Relaxed structures: amorphous Co78B12Si10

A learned potential made each cell by melting and quenching, and DFT then relaxed it at 0 K.

A cell of the glass, with its volume free (12 B, 78 Co and 10 Si atoms), relaxed in r2SCAN:
100
Lattice="10.0932 0 0 0 10.0932 0 0 0 10.0932" pbc="T T T"
Co 0.426 1.858 0.135
Co 3.275 7.544 0.437
Si 5.452 8.645 0.401
Co 6.141 0.671 0.454
Co 4.24 2.524 0.536
Co 2.52 4.034 0.508
Co 6.758 4.725 0.529
B 1.311 8.365 0.49
Co 1.045 6.325 0.618
Co 3.445 0.143 0.674
Co 8.303 2.837 0.754
Co 7.691 8.728 0.754
Co 4.346 5.305 1.136
Co 0.296 4.05 1.259
Co 8.271 6.364 1.374
Co 1.179 0.027 1.458
Co 8.824 0.52 1.661
Co 5.988 6.916 1.825
Co 6.242 2.69 1.896
Co 9.824 8.259 1.995
Co 2.093 2.264 2.051
B 9.796 2.345 2.092
Co 2.086 7.751 2.411
Co 4.276 8.671 2.382
Co 4.417 1.295 2.451
Co 2.143 5.122 2.461
Co 8.343 4.23 2.748
Si 10.02 5.923 2.733
Co 6.631 0.176 2.808
Co 4.004 3.618 2.884
Si 6.042 4.758 2.884
Si 7.735 8.189 3.019
Co 2.618 0.038 3.233
Co 3.985 6.304 3.34
Co 8.068 2.047 3.429
Co 0.461 1.197 3.547
Co 0.581 3.553 3.649
Co 7.442 6.1 4.042
Si 0.869 8.905 4.009
Co 5.738 7.969 4.097
Si 4.798 0 4.261
Co 5.611 2.43 4.271
Co 8.74 9.921 4.267
Co 1.437 6.43 4.361
Co 2.746 1.987 4.521
Co 9.326 7.414 4.577
Co 2.643 4.436 4.666
Co 3.221 8.221 4.681
Co 5.094 4.886 4.998
Si 9.553 5.06 5.083
Co 9.218 2.199 5.448
Co 7.417 3.838 5.376
Co 6.914 0.881 5.477
B 4.053 3.185 5.467
B 4.624 6.915 5.5
B 3.049 6.177 5.556
B 6.308 6.768 5.603
Co 0.962 0.521 5.761
B 9.697 8.959 5.758
Co 1.12 3.338 6.013
Co 7.511 8.496 5.965
Co 4.481 1.209 6.152
Co 1.359 8.041 6.159
Co 5.048 8.989 6.207
Co 7.943 6.045 6.47
Co 1.27 5.728 6.85
Co 2.841 9.697 6.823
Co 8.804 0.185 6.907
Co 5.559 3.096 6.911
Co 3.408 4.467 6.979
Co 2.521 2.019 7.166
Co 9.343 4.057 7.198
Co 5.591 5.66 7.182
Co 3.524 7.199 7.245
Co 7.761 2.268 7.333
Co 9.484 7.83 7.431
Co 6.231 0.428 7.781
Co 0.204 1.667 7.783
Si 6.025 7.858 7.787
B 9.259 5.917 7.947
Co 7.235 4.396 8.185
Co 4.243 1.348 8.633
Co 1.181 3.737 8.62
Co 1.626 7.803 8.624
Co 7.79 8.998 8.571
B 3.203 3.343 8.702
Co 4.129 9.03 8.676
B 0.758 5.78 8.799
Co 1.945 0.182 8.914
B 9.234 2.975 8.979
Co 4.9 4.281 9.009
Co 2.819 5.668 8.969
Co 7.472 6.576 8.994
Co 8.261 1.078 9.31
Si 6.347 2.543 9.344
Co 5.122 6.591 9.439
B 2.352 2.074 9.59
Co 9.161 4.882 9.624
Co 9.942 9.612 9.592
Si 9.422 7.416 9.755

A cell of the glass, with its volume free (12 B, 78 Co and 10 Si atoms), relaxed in r2SCAN:
100
Lattice="10.0846 0 0 0 10.0846 0 0 0 10.0846" pbc="T T T"
Co 7.492 7 0.059
Co 9.153 0.491 0.166
Co 1.199 3.741 0.218
B 2.796 2.385 0.449
Co 9.778 5.54 0.402
Si 7.182 9.289 0.373
Co 4.765 0.017 0.513
Co 8.834 3.14 0.464
Co 7.098 1.529 0.751
Si 1.388 7.378 0.902
Co 9.247 8.199 1.011
Co 1.291 9.57 1.01
Co 3.893 6.645 1.063
Co 0.838 1.756 1.352
Co 4.929 2.215 1.533
Co 7.694 5.156 1.53
B 5.986 6.365 1.549
Co 5.092 4.526 1.701
Co 5.692 8.309 1.702
Co 1.915 5.386 1.777
Co 3.01 0.912 1.864
Co 3.341 8.747 2.079
B 9.717 9.923 2.105
Co 2.718 3.297 2.315
Co 9.946 3.927 2.361
Co 8.838 1.7 2.524
Co 9.84 6.359 2.535
Co 7.654 9.779 2.53
B 6.489 1.384 2.595
Co 7.115 3.317 2.694
Co 7.514 7.277 2.794
Co 5.062 0.074 3.215
Co 1.919 7.381 3.288
Co 3.606 5.434 3.432
Co 1.328 9.935 3.375
Co 6.145 5.447 3.533
Si 1.008 2.226 3.629
Co 9.436 8.442 3.564
Co 4.832 3.262 3.734
Co 4.778 7.505 3.676
Co 8.594 5.271 4.133
Co 1.137 4.901 4.223
Co 3.202 1.534 4.281
B 2.854 3.678 4.298
B 0.317 6.794 4.419
Co 6.81 1.499 4.539
Co 9.048 3.007 4.52
Co 6.97 8.958 4.608
Co 9.154 0.394 4.738
Co 3.186 9.057 4.781
Si 6.569 3.75 5.175
B 4.961 1.959 5.272
Co 7.137 6.69 5.345
Co 2.567 6.68 5.424
Co 1.31 0.704 5.524
Co 4.848 5.828 5.523
B 5.309 8 5.523
Co 0.853 8.472 5.473
Co 5.085 0.001 5.683
Co 1.643 3.016 5.753
B 0.031 4.195 5.886
Co 3.999 3.615 6.062
Co 9.985 6.199 6.225
Si 8.738 8.317 6.209
Co 8.265 4.429 6.51
Si 7.598 0.643 6.571
Co 9.54 2.254 6.636
Co 3.354 1.464 6.806
Si 1.763 4.987 6.869
Co 3.951 7.937 7.025
Co 5.763 2.11 7.106
Co 6.493 8.694 7.075
Co 9.841 0.098 7.302
Co 2.148 9.524 7.282
B 1.374 1.588 7.38
Co 6.149 4.503 7.405
Si 5.686 6.65 7.544
Co 7.921 6.525 7.62
Co 1.748 7.262 7.562
Co 3.77 5.382 7.717
B 4.519 3.568 8.138
Co 4.429 9.953 8.093
Co 2.38 3.223 8.235
Co 9.995 4.42 8.207
Co 7.96 2.453 8.406
Co 8.329 8.79 8.548
Co 6.549 0.536 8.725
Co 9.847 6.919 8.744
Co 0.193 2.084 8.95
Si 7.83 4.813 9.148
B 3.9 6.773 9.055
Si 0.619 9.009 9.051
Co 4.316 1.912 9.216
Co 2.208 0.841 9.265
Co 5.453 8.154 9.31
Co 2 5.85 9.39
Co 2.991 8.501 9.534
Co 6.087 3.278 9.646
Co 5.591 5.613 9.654
Co 3.622 4.199 10.062

A cell of the glass, with its volume free (12 B, 78 Co and 10 Si atoms), relaxed in r2SCAN:
100
Lattice="10.0912 0 0 0 10.0912 0 0 0 10.0912" pbc="T T T"
Si 1.032 2.141 0.226
Si 7.764 3.918 0.217
Co 5.071 3.215 0.514
Co 2.428 4.158 0.558
Si 2.057 8.791 0.746
Co 8.986 1.69 0.834
Co 1.512 6.397 0.807
Co 6.266 9.45 1.003
Co 8.921 5.922 1.142
Co 5.774 7.151 1.06
B 8.742 9.706 1.179
Si 4.328 5.203 1.289
Co 9.923 8.046 1.457
Co 0.852 0.41 1.665
Co 3.08 1.974 1.669
B 7.173 2.554 1.673
B 0.565 4.842 1.812
Co 3.503 7.314 1.93
Co 6.643 4.753 2.036
Co 5.448 1.436 2.088
Co 3.79 9.806 2.104
Co 0.981 2.921 2.349
Co 8.829 3.707 2.341
Co 7.739 7.721 2.419
Co 7.58 0.589 2.554
Co 2.436 5.038 2.926
Co 4.623 3.553 2.96
Co 1.648 8.466 2.999
Co 5.065 6.064 3.233
Co 0.508 6.403 3.227
Co 5.396 8.311 3.19
Co 9.53 9.518 3.343
Co 1.873 0.844 3.619
B 3.903 1.509 3.585
Co 6.845 2.663 3.619
Co 8.403 5.731 3.597
Co 9.461 1.763 3.727
Co 2.568 3.005 4.143
Si 7.364 9.105 4.223
Co 5.388 0.344 4.265
B 8.346 3.76 4.406
Co 0.299 4.068 4.357
Co 3.188 7 4.365
Si 3.449 9.215 4.355
Co 6.391 4.7 4.577
Co 3.977 4.773 4.935
Co 6.917 6.995 4.929
B 1.16 7.422 4.884
Co 9.191 7.788 5
Co 7.454 1.118 5.145
Co 4.875 2.603 5.208
Co 1.114 9.42 5.163
B 5.042 6.422 5.252
Co 1.683 5.563 5.551
Co 3.3 0.923 5.722
Co 1.089 1.862 5.676
Co 9.332 0.154 6.025
Co 9.086 2.62 5.956
Co 8.526 5.13 5.977
Co 4.929 8.223 6.071
Co 6.856 3.187 6.264
Co 2.733 3.506 6.448
Co 2.539 8.12 6.406
Co 7.077 9.105 6.428
Si 5.601 0.76 6.57
B 4.824 3.897 6.82
Co 6.115 5.515 6.912
Co 0.387 7.137 6.926
Co 3.756 6.033 6.951
Co 0.4 4.263 7.059
Si 8.004 7.098 7.056
B 2.24 1.435 7.37
Si 1.081 9.597 7.516
Co 7.739 1.212 7.655
Co 3.841 9.726 7.792
Co 4.195 2.012 7.909
Co 8.807 9.04 7.948
B 3.973 7.766 7.981
Co 0.075 1.512 8.065
Si 8.622 3.322 8.071
Co 1.784 5.534 8.445
Co 1.883 3.073 8.5
Co 6.323 3.372 8.451
Co 5.974 7.451 8.455
Co 4.013 4.309 8.641
Co 8.164 5.492 8.621
Co 6.191 9.785 8.676
Co 2.064 7.973 8.768
Co 9.935 7.02 9.231
Co 2.297 0.622 9.295
B 8.127 0.11 9.565
Co 3.753 6.428 9.568
Co 6.033 5.386 9.68
Co 0.054 9.649 9.712
B 3.346 2.507 9.761
Co 10.061 4.157 9.901
Co 6.799 1.642 9.965
Co 7.896 8.026 10.002
Co 4.234 8.679 9.969
Co 4.591 0.863 10.083

A cell of the glass, with its volume free (12 B, 78 Co and 10 Si atoms), relaxed in r2SCAN:
100
Lattice="10.0795 0 0 0 10.0795 0 0 0 10.0795" pbc="T T T"
B 6.876 2.753 0.124
Co 7.553 0.743 0.193
Si 9.06 2.457 0.34
Co 0.38 8.639 0.34
B 3.36 1.965 0.514
Co 5.019 3.398 0.509
Co 2.1 6.066 0.643
B 4.114 9.223 0.726
Co 5.015 0.991 0.889
Co 2.683 3.764 0.982
Co 8.166 8.479 1.048
Co 2.487 0.249 1.135
Co 0.467 4.027 1.308
Co 10.033 0.646 1.365
Co 8.161 4.403 1.402
Co 10.037 6.403 1.516
Co 4.329 7.333 1.495
Co 6.016 9.157 1.452
Co 6.026 5.388 1.56
B 6.368 7.312 1.932
Si 3.828 5.271 2.144
Co 1.837 7.944 2.102
Co 6.658 2.467 2.151
Co 7.954 0.42 2.57
Co 3.975 2.304 2.551
Co 1.545 2.084 2.681
Co 9.212 2.604 2.675
B 5.296 3.876 2.732
Co 8.03 6.478 2.678
Co 9.726 8.666 2.705
B 1.322 9.962 2.716
Co 3.655 9.274 2.927
Co 1.74 4.793 3.099
B 5.331 8.312 3.119
Co 5.763 0.497 3.393
Co 9.395 4.799 3.516
Co 7.279 8.483 3.572
Co 7.048 4.386 3.701
Co 5.688 6.503 3.821
Co 3.027 6.878 3.769
Co 9.808 0.704 4.049
Co 0.498 6.785 4.021
Co 7.795 2.187 4.403
Co 4.129 4.754 4.394
Co 5.346 2.705 4.473
Co 1.523 9.112 4.467
Co 3.612 0.698 4.615
Co 2.837 2.94 4.682
Co 0.427 3.152 4.694
B 3.336 8.516 4.916
Si 9.159 8.51 4.867
Co 7.958 6.421 5.082
Co 5.301 8.743 5.111
Co 7.473 0.052 5.362
B 5.51 0.861 5.363
Co 1.93 5.223 5.406
B 9.837 5.506 5.416
Si 1.501 1.125 5.487
B 6.097 6.928 5.736
Co 8.392 4.041 5.881
Co 6.059 4.804 5.88
Co 4.062 6.782 5.961
Co 1.686 7.446 6.108
Co 9.274 1.835 6.373
Co 6.626 2.225 6.462
Co 9.917 9.717 6.551
Co 4.067 1.933 6.697
Co 1.851 3.152 6.745
Co 3.14 9.491 6.653
Co 9.509 7.262 6.795
Co 3.661 4.617 7.009
Co 6.939 8.104 7.117
Co 5.477 10.052 7.123
Co 0.321 5.064 7.221
Co 7.954 5.652 7.556
Si 7.709 0.492 7.698
Co 1.666 1.067 7.751
Si 5.577 6.165 7.784
Si 5.554 3.668 7.934
Co 2.593 6.491 8.043
Co 1.265 8.758 8.074
Si 0.128 2.898 8.196
Co 4.373 8.086 8.179
Co 7.923 2.809 8.427
Co 8.618 8.514 8.731
Co 5.713 1.63 8.806
Co 3.432 2.856 8.752
Co 3.592 0.294 8.948
Co 9.674 0.639 8.891
Co 1.784 4.476 8.989
Co 0.407 6.707 8.997
Si 6.014 9.403 9.26
Co 9.357 4.631 9.414
Co 6.782 4.77 9.475
B 1.463 0.082 9.571
Co 4.288 5.513 9.656
Co 6.185 7.224 9.824
Co 2.713 8.161 9.882
Co 1.358 2.1 10.028
Si 8.275 6.465 10.05
